Relaxed structures from a DFT study of Nb at the Σ19 (116)[1-10] symmetric tilt grain boundary in bcc Mo

They can include metastable forms and reference structures, such as a clean host or a free molecule. Learned potentials proposed many of the starting structures, and made any amorphous part.

A slab (Mo107Nb), relaxed in r2SCAN with the first 14 atoms held:
108
Lattice="4.4559 6.867 0 -4.4559 6.867 0 0 0 39.98" pbc="T T F"
Mo -1.113 6.954 18.646
Mo 3.343 6.954 18.646
Mo 1.115 4.88 19.193
Mo 1.115 11.747 19.193
Mo -1.113 2.616 19.312
Mo -1.113 9.483 19.312
Mo 1.115 2.745 20.704
Mo -1.113 4.949 20.741
Mo 1.115 9.612 20.704
Mo -1.113 11.816 20.741
Mo -3.341 7.062 21.288
Mo 1.115 7.062 21.288
Mo -1.113 2.389 22.086
Mo -1.113 9.256 22.086
Mo -1.113 4.17 6.5
Mo -1.113 11.037 6.5
Mo 1.115 1.927 6.999
Mo 1.115 8.794 6.999
Mo -1.113 6.516 7.424
Mo 3.343 6.516 7.424
Mo 1.115 4.426 7.796
Mo 1.115 11.293 7.796
Mo -1.113 2.308 8.276
Mo -1.113 9.175 8.276
Mo -3.341 6.995 8.815
Mo 1.115 6.995 8.815
Mo -1.113 4.836 9.397
Mo -1.113 11.703 9.397
Mo 1.115 2.668 9.897
Mo 1.115 9.535 9.897
Mo -1.113 7.356 10.406
Mo 3.343 7.356 10.406
Mo -3.341 5.184 10.884
Mo 1.115 5.184 10.884
Mo -1.113 3.005 11.396
Mo -1.113 9.872 11.396
Mo -3.341 7.705 11.907
Mo 1.115 7.705 11.907
Mo -1.113 5.544 12.44
Mo 3.343 5.544 12.44
Mo 1.115 3.383 12.954
Mo 1.115 10.25 12.954
Mo -1.113 8.071 13.436
Mo 3.343 8.071 13.436
Mo -3.341 5.913 13.975
Mo 1.115 5.913 13.975
Mo -1.113 3.74 14.47
Mo -1.113 10.607 14.47
Mo -3.341 8.428 14.959
Mo 1.115 8.428 14.959
Mo -1.113 6.263 15.511
Mo 3.343 6.263 15.511
Mo 1.115 4.109 16.023
Mo 1.115 10.976 16.023
Mo -1.113 1.898 16.448
Mo -1.113 8.765 16.448
Mo -3.341 6.626 17.087
Mo 1.115 6.626 17.088
Mo -1.113 4.5 17.548
Mo -1.113 11.367 17.548
Mo 1.115 2.257 17.933
Mo 1.115 9.124 17.933
Mo 1.115 4.637 22.431
Mo 1.115 11.504 22.431
Mo -1.113 6.749 22.87
Mo 3.343 6.749 22.87
Mo 1.115 2.023 23.544
Mo 1.115 8.889 23.543
Mo -1.113 4.237 23.959
Mo -1.113 11.104 23.959
Mo -3.341 6.388 24.461
Mo 1.115 6.387 24.462
Mo -1.113 8.549 25.035
Mo 3.343 8.549 25.035
Mo 1.115 3.865 25.509
Mo 1.115 10.732 25.509
Mo -1.113 6.039 25.998
Mo 3.343 6.039 25.998
Mo -3.341 8.195 26.541
Mo 1.115 8.195 26.537
Mo -1.112 3.505 27.028
Mo -1.114 10.372 27.028
Mo -3.341 5.67 27.55
Mo 1.115 5.671 27.551
Mo -1.114 7.825 28.076
Mo 3.344 7.825 28.076
Mo 1.115 3.129 28.58
Mo 1.115 9.992 28.581
Mo -1.114 5.309 29.079
Mo 3.344 5.309 29.08
Mo -3.341 7.478 29.57
Mo 1.115 7.47 29.556
Mo -1.113 2.776 30.089
Mo -1.113 9.644 30.089
Mo 1.115 4.96 30.626
Mo 1.115 11.83 30.612
Mo -1.118 7.1 31.164
Mo 3.348 7.101 31.164
Mo 1.115 2.398 31.677
Mo 1.115 9.253 31.665
Mo -1.116 4.562 32.141
Mo -1.11 11.43 32.141
Mo -3.34 6.65 32.546
Mo 1.115 6.674 32.535
Mo -1.125 2.274 33.055
Mo -1.098 9.143 33.055
Mo 1.116 10.95 33.471
Nb 1.115 4.116 33.587

A slab (Mo107Nb), relaxed in r2SCAN with the first 14 atoms held:
108
Lattice="4.4559 6.867 0 -4.4559 6.867 0 0 0 39.98" pbc="T T F"
Mo -1.113 6.954 18.646
Mo 3.343 6.954 18.646
Mo 1.115 4.88 19.193
Mo 1.115 11.747 19.193
Mo -1.113 2.616 19.312
Mo -1.113 9.483 19.312
Mo 1.115 2.745 20.704
Mo -1.113 4.949 20.741
Mo 1.115 9.612 20.704
Mo -1.113 11.816 20.741
Mo -3.341 7.062 21.288
Mo 1.115 7.062 21.288
Mo -1.113 2.389 22.086
Mo -1.113 9.256 22.086
Mo -1.113 3.964 6.515
Mo -1.113 10.768 6.493
Mo 1.098 2.184 6.914
Mo 1.132 9.051 6.914
Nb 3.343 6.575 7.311
Mo -1.113 6.538 7.432
Mo 1.125 4.452 7.836
Mo 1.106 11.319 7.836
Mo -1.113 2.274 8.328
Mo -1.113 9.141 8.315
Mo -3.319 6.989 8.825
Mo 1.094 6.989 8.825
Mo -1.113 4.836 9.368
Mo -1.113 11.705 9.373
Mo 1.115 2.655 9.893
Mo 1.115 9.522 9.893
Mo -1.113 7.344 10.417
Mo 3.343 7.338 10.399
Mo -3.34 5.184 10.897
Mo 1.114 5.184 10.897
Mo -1.113 3.004 11.408
Mo -1.113 9.878 11.393
Mo -3.341 7.705 11.913
Mo 1.116 7.705 11.913
Mo -1.113 5.548 12.427
Mo 3.343 5.549 12.435
Mo 1.115 3.383 12.952
Mo 1.115 10.25 12.952
Mo -1.113 8.071 13.443
Mo 3.343 8.071 13.438
Mo -3.342 5.916 13.978
Mo 1.116 5.916 13.978
Mo -1.113 3.742 14.475
Mo -1.113 10.609 14.469
Mo -3.342 8.432 14.959
Mo 1.116 8.432 14.959
Mo -1.113 6.265 15.508
Mo 3.343 6.265 15.51
Mo 1.115 4.111 16.024
Mo 1.115 10.978 16.024
Mo -1.113 1.9 16.447
Mo -1.113 8.766 16.45
Mo -3.341 6.628 17.091
Mo 1.115 6.628 17.091
Mo -1.113 4.501 17.549
Mo -1.113 11.368 17.548
Mo 1.116 2.26 17.933
Mo 1.115 9.127 17.933
Mo 1.115 4.637 22.432
Mo 1.115 11.504 22.432
Mo -1.113 6.748 22.875
Mo 3.343 6.748 22.876
Mo 1.115 2.021 23.544
Mo 1.115 8.888 23.544
Mo -1.113 4.237 23.96
Mo -1.113 11.104 23.96
Mo -3.341 6.386 24.46
Mo 1.115 6.386 24.46
Mo -1.113 8.546 25.034
Mo 3.343 8.546 25.034
Mo 1.115 3.864 25.512
Mo 1.115 10.731 25.512
Mo -1.113 6.036 26.004
Mo 3.343 6.035 26.004
Mo -3.341 8.193 26.545
Mo 1.115 8.194 26.545
Mo -1.113 3.506 27.028
Mo -1.113 10.373 27.028
Mo -3.341 5.667 27.539
Mo 1.115 5.667 27.539
Mo -1.113 7.827 28.076
Mo 3.343 7.827 28.076
Mo 1.115 3.128 28.585
Mo 1.115 9.995 28.585
Mo -1.113 5.306 29.097
Mo 3.343 5.307 29.097
Mo -3.341 7.478 29.575
Mo 1.115 7.478 29.575
Mo -1.113 2.79 30.085
Mo -1.113 9.657 30.085
Mo 1.115 4.958 30.584
Mo 1.115 11.825 30.584
Mo -1.113 7.117 31.167
Mo 3.343 7.117 31.167
Mo 1.115 2.429 31.706
Mo 1.115 9.296 31.706
Mo -1.113 4.549 32.185
Mo -1.113 11.416 32.185
Mo -3.341 6.637 32.557
Mo 1.115 6.637 32.557
Mo -1.113 2.055 32.983
Mo -1.113 8.921 32.983
Mo 1.115 4.291 33.481
Mo 1.115 11.158 33.481

A slab (Mo107Nb), relaxed in r2SCAN with the first 14 atoms held:
108
Lattice="4.4559 6.867 0 -4.4559 6.867 0 0 0 39.98" pbc="T T F"
Mo -1.113 6.954 18.646
Mo 3.343 6.954 18.646
Mo 1.115 4.88 19.193
Mo 1.115 11.747 19.193
Mo -1.113 2.616 19.312
Mo -1.113 9.483 19.312
Mo 1.115 2.745 20.704
Mo -1.113 4.949 20.741
Mo 1.115 9.612 20.704
Mo -1.113 11.816 20.741
Mo -3.341 7.062 21.288
Mo 1.115 7.062 21.288
Mo -1.113 2.389 22.086
Mo -1.113 9.256 22.086
Mo -1.113 4.171 6.501
Mo -1.113 11.038 6.501
Mo 1.115 1.927 7
Mo 1.115 8.793 7
Mo -1.113 6.517 7.424
Mo 3.343 6.517 7.424
Mo 1.115 4.427 7.796
Mo 1.115 11.294 7.796
Mo -1.113 2.309 8.276
Mo -1.113 9.176 8.276
Mo -3.341 6.996 8.816
Mo 1.115 6.996 8.816
Mo -1.113 4.837 9.398
Mo -1.113 11.703 9.398
Mo 1.115 2.669 9.898
Mo 1.115 9.536 9.898
Mo -1.113 7.357 10.407
Mo 3.343 7.357 10.407
Mo -3.341 5.185 10.885
Mo 1.115 5.185 10.885
Mo -1.113 3.006 11.396
Mo -1.113 9.873 11.396
Mo -3.341 7.705 11.908
Mo 1.115 7.705 11.908
Mo -1.113 5.545 12.441
Mo 3.343 5.545 12.441
Mo 1.115 3.384 12.954
Mo 1.115 10.251 12.954
Mo -1.113 8.072 13.437
Mo 3.343 8.072 13.437
Mo -3.341 5.914 13.975
Mo 1.115 5.914 13.975
Mo -1.113 3.741 14.47
Mo -1.113 10.608 14.47
Mo -3.341 8.429 14.959
Mo 1.115 8.428 14.959
Mo -1.113 6.263 15.511
Mo 3.343 6.263 15.511
Mo 1.115 4.11 16.024
Mo 1.115 10.977 16.024
Mo -1.113 1.899 16.448
Mo -1.113 8.766 16.448
Mo -3.341 6.626 17.088
Mo 1.115 6.626 17.088
Mo -1.113 4.5 17.547
Mo -1.113 11.367 17.547
Mo 1.115 2.258 17.934
Mo 1.115 9.125 17.934
Mo 1.115 4.637 22.433
Mo 1.115 11.504 22.433
Mo -1.113 6.749 22.876
Mo 3.343 6.748 22.876
Mo 1.115 2.022 23.545
Mo 1.115 8.889 23.545
Mo -1.113 4.239 23.961
Mo -1.113 11.105 23.96
Mo -3.341 6.387 24.459
Mo 1.115 6.387 24.459
Mo -1.113 8.546 25.034
Mo 3.343 8.546 25.033
Mo 1.115 3.865 25.513
Mo 1.115 10.732 25.513
Mo -1.113 6.035 26.004
Mo 3.343 6.036 26.003
Mo -3.34 8.196 26.547
Mo 1.114 8.196 26.547
Mo -1.113 3.506 27.031
Mo -1.113 10.38 27.027
Mo -3.34 5.671 27.538
Mo 1.114 5.671 27.538
Mo -1.113 7.834 28.081
Mo 3.343 7.825 28.072
Mo 1.112 3.131 28.587
Mo 1.117 9.998 28.587
Mo -1.113 5.306 29.099
Mo 3.343 5.296 29.099
Mo -3.34 7.477 29.574
Mo 1.114 7.477 29.574
Mo -1.113 2.78 30.091
Mo -1.113 9.654 30.08
Mo 1.118 4.959 30.586
Mo 1.112 11.826 30.586
Mo 3.343 7.131 31.148
Mo -1.113 7.141 31.158
Mo 1.111 2.446 31.715
Mo 1.119 9.312 31.715
Mo -1.113 4.579 32.169
Nb -1.113 11.446 32.267
Mo -3.301 6.649 32.574
Mo 1.075 6.649 32.574
Mo -1.113 1.887 32.99
Mo -1.113 8.887 32.994
Mo 0.964 4.307 33.516
Mo 1.266 11.174 33.516

A slab (Mo107Nb), relaxed in r2SCAN with the first 14 atoms held:
108
Lattice="4.4559 6.867 0 -4.4559 6.867 0 0 0 39.98" pbc="T T F"
Mo -1.113 6.954 18.646
Mo 3.343 6.954 18.646
Mo 1.115 4.88 19.193
Mo 1.115 11.747 19.193
Mo -1.113 2.616 19.312
Mo -1.113 9.483 19.312
Mo 1.115 2.745 20.704
Mo -1.113 4.949 20.741
Mo 1.115 9.612 20.704
Mo -1.113 11.816 20.741
Mo -3.341 7.062 21.288
Mo 1.115 7.062 21.288
Mo -1.113 2.389 22.086
Mo -1.113 9.256 22.086
Mo -1.113 4.176 6.501
Mo -1.113 11.043 6.501
Mo 1.115 1.931 6.999
Mo 1.115 8.798 6.999
Mo -1.113 6.521 7.424
Mo 3.343 6.521 7.424
Mo 1.115 4.431 7.796
Mo 1.115 11.298 7.796
Mo -1.113 2.313 8.276
Mo -1.113 9.18 8.276
Mo -3.341 7.001 8.816
Mo 1.115 7.001 8.816
Mo -1.113 4.841 9.397
Mo -1.113 11.708 9.397
Mo 1.115 2.673 9.897
Mo 1.115 9.54 9.897
Mo -1.113 7.361 10.406
Mo 3.343 7.361 10.406
Mo -3.341 5.189 10.884
Mo 1.115 5.189 10.884
Mo -1.113 3.01 11.396
Mo -1.113 9.877 11.396
Mo -3.341 7.709 11.908
Mo 1.115 7.709 11.908
Mo -1.113 5.548 12.44
Mo 3.343 5.548 12.44
Mo 1.115 3.387 12.954
Mo 1.115 10.254 12.954
Mo -1.113 8.075 13.436
Mo 3.343 8.075 13.436
Mo -3.341 5.917 13.975
Mo 1.115 5.917 13.975
Mo -1.113 3.744 14.47
Mo -1.113 10.61 14.47
Mo -3.341 8.431 14.959
Mo 1.115 8.431 14.959
Mo -1.113 6.265 15.511
Mo 3.343 6.265 15.511
Mo 1.115 4.112 16.023
Mo 1.115 10.979 16.023
Mo -1.113 1.9 16.448
Mo -1.113 8.767 16.448
Mo -3.341 6.627 17.087
Mo 1.115 6.627 17.088
Mo -1.113 4.501 17.547
Mo -1.113 11.368 17.547
Mo 1.115 2.259 17.933
Mo 1.115 9.126 17.933
Mo 1.115 4.637 22.432
Mo 1.115 11.504 22.433
Mo -1.113 6.748 22.876
Mo 3.343 6.748 22.876
Mo 1.115 2.021 23.544
Mo 1.115 8.888 23.546
Mo -1.113 4.237 23.961
Mo -1.113 11.104 23.961
Mo -3.341 6.385 24.461
Mo 1.115 6.386 24.459
Mo -1.113 8.545 25.033
Mo 3.342 8.545 25.033
Mo 1.115 3.864 25.512
Mo 1.115 10.73 25.511
Mo -1.114 6.035 26.004
Mo 3.343 6.035 26.004
Mo -3.341 8.194 26.545
Mo 1.115 8.192 26.549
Mo -1.113 3.506 27.029
Mo -1.114 10.373 27.029
Mo -3.341 5.668 27.541
Mo 1.115 5.664 27.536
Mo -1.114 7.824 28.076
Mo 3.343 7.824 28.076
Mo 1.115 3.128 28.585
Mo 1.115 9.997 28.584
Mo -1.112 5.304 29.096
Mo 3.341 5.304 29.096
Mo -3.341 7.47 29.571
Mo 1.115 7.471 29.574
Mo -1.117 2.789 30.085
Mo -1.109 9.656 30.085
Mo 1.115 4.968 30.587
Mo 1.115 11.827 30.583
Mo -1.11 7.119 31.172
Mo 3.339 7.119 31.172
Nb 1.115 2.427 31.73
Mo 1.115 9.298 31.689
Mo -1.108 4.556 32.196
Mo -1.119 11.423 32.196
Mo -3.341 6.607 32.579
Mo 1.115 6.639 32.581
Mo -1.205 1.999 33.005
Mo -1.023 8.865 33.004
Mo 1.114 4.371 33.518
Mo 1.115 11.194 33.489
